Relaxed structures: R-3m LiPb(01-12) on F-43m ZnSe(110)

4 cells of LiPb(01-12) on 3 of ZnSe(110), with [01-1-1] along [1-1-2]; the film is strained by −1.7% and −1.8% in the plane and +2.2% along its normal. The learned potential PET-MAD placed the film on the substrate, for up to three pairs of terminations. DFT then relaxed up to 6 Å on each side of the interface, with the rest of the substrate held and the rest of the film rigid, and the same atoms of each slab alone.

The interface (20 Li, 20 Pb, 30 Se and 30 Zn atoms), relaxed in r2SCAN+rVV10:
100
Lattice="3.9914 5.6447 0 -7.9828 5.6447 0 0 0 44.8" pbc="T T F"
Se -3.995 4.356 6.932
Se -0.003 4.356 6.932
Se -3.995 10.001 6.932
Zn -2 3.236 7.565
Zn 1.991 3.236 7.565
Zn -2 8.88 7.565
Zn -3.991 5.633 9.001
Zn 0.001 5.633 9.001
Zn -3.991 11.277 9.001
Se -5.988 7.052 9.103
Se -1.996 7.052 9.103
Se 1.995 7.052 9.103
Zn -1.994 2.833 11.101
Zn 1.997 2.833 11.101
Se -3.991 4.252 11.057
Se 0 4.252 11.057
Zn -1.994 8.478 11.101
Se -3.991 9.897 11.057
Zn 0 0 13.071
Se -1.996 1.411 13.071
Zn -3.991 5.645 13.071
Zn 0 5.645 13.071
Se -5.987 7.056 13.071
Se -1.996 7.056 13.071
Zn -1.996 2.822 15.066
Zn 1.996 2.822 15.066
Se -3.991 4.234 15.066
Se 0 4.234 15.066
Zn -1.996 8.467 15.066
Se -3.991 9.878 15.066
Zn 0 0 17.062
Se -1.996 1.411 17.062
Zn -3.991 5.645 17.062
Zn 0 5.645 17.062
Se -5.987 7.056 17.062
Se -1.996 7.056 17.062
Zn -1.996 2.822 19.058
Zn 1.996 2.822 19.058
Se -3.991 4.234 19.058
Se 0 4.234 19.058
Zn -1.996 8.467 19.058
Se -3.991 9.878 19.058
Zn 0.008 0.015 21.049
Zn -3.97 5.627 21.05
Se -5.97 7.047 21.017
Se -1.986 7.055 21.046
Zn -0.005 5.632 21.076
Se 1.994 7.053 21.059
Zn 1.962 2.895 22.937
Zn -1.989 8.472 23.031
Se -3.972 9.87 23.023
Zn -1.925 2.743 23.106
Se -3.945 4.189 23.055
Se -0.03 4.275 23.116
Zn -3.991 6.039 24.567
Se -6.039 7.186 24.917
Se 2.08 6.923 25.084
Se -1.992 7.189 25.091
Zn -3.852 11.146 25.102
Zn -0.07 5.641 25.213
Li 0.043 2.256 26.752
Li 2.034 5.197 27.391
Li -1.938 7.909 27.534
Pb -0.959 4.971 27.83
Pb -6.956 5.064 27.813
Pb -2.937 2.418 27.856
Pb -4.942 7.92 27.883
Li -3.987 5.157 28.048
Pb -0.93 0.929 30.031
Pb 1.078 3.688 30.071
Li 0.106 6.425 30.308
Pb -2.946 6.639 30.342
Pb -4.898 3.603 30.366
Li -1.866 3.766 30.427
Li -5.971 6.477 30.351
Li -3.95 9.457 30.404
Pb -2.937 2.319 32.859
Li 0.057 2.319 32.859
Pb -6.928 5.142 32.859
Li -3.935 5.142 32.859
Pb -0.941 5.142 32.859
Li 2.052 5.142 32.859
Pb -4.933 7.964 32.859
Li -1.939 7.964 32.859
Li -1.945 3.74 35.345
Li -5.936 6.563 35.345
Li 0.051 6.563 35.345
Li -3.94 9.385 35.345
Pb -0.946 0.917 35.433
Pb -4.937 3.739 35.433
Pb 1.05 3.739 35.433
Pb -2.942 6.561 35.433
Pb -2.943 2.333 37.9
Li 0.052 2.332 37.913
Pb -6.935 5.155 37.9
Li -3.94 5.154 37.913
Pb -0.947 5.155 37.9
Li 2.047 5.154 37.913
Pb -4.939 7.978 37.9
Li -1.944 7.977 37.913

The strained slab of R-3m LiPb(01-12) alone (20 Li and 20 Pb atoms), relaxed in r2SCAN+rVV10:
40
Lattice="3.9914 5.6447 0 -7.9828 5.6447 0 0 0 24" pbc="T T F"
Li 0.14 2.342 6.937
Li -1.854 7.99 6.941
Pb -2.839 2.342 6.97
Pb -6.84 5.152 6.971
Li -3.856 5.17 6.961
Pb -0.852 5.152 6.97
Li 2.132 5.167 6.96
Pb -4.836 7.986 6.97
Pb -0.759 0.866 9.416
Pb -4.755 3.68 9.417
Pb 1.232 3.679 9.416
Pb -2.753 6.511 9.416
Li -1.739 3.671 9.51
Li -5.719 6.486 9.507
Li 0.269 6.482 9.507
Li -3.738 9.316 9.508
Pb -2.833 2.326 12.012
Li 0.16 2.326 12.012
Pb -6.825 5.148 12.012
Li -3.831 5.148 12.012
Pb -0.837 5.148 12.012
Li 2.156 5.148 12.012
Pb -4.829 7.971 12.012
Li -1.835 7.97 12.012
Li -1.841 3.747 14.497
Li -5.832 6.569 14.497
Li 0.155 6.569 14.497
Li -3.837 9.391 14.497
Pb -0.842 0.923 14.585
Pb -4.834 3.745 14.585
Pb 1.154 3.745 14.585
Pb -2.838 6.568 14.585
Pb -2.839 2.339 17.053
Li 0.155 2.338 17.065
Pb -6.831 5.162 17.053
Li -3.836 5.161 17.065
Pb -0.844 5.162 17.053
Li 2.151 5.161 17.065
Pb -4.835 7.984 17.053
Li -1.841 7.983 17.065
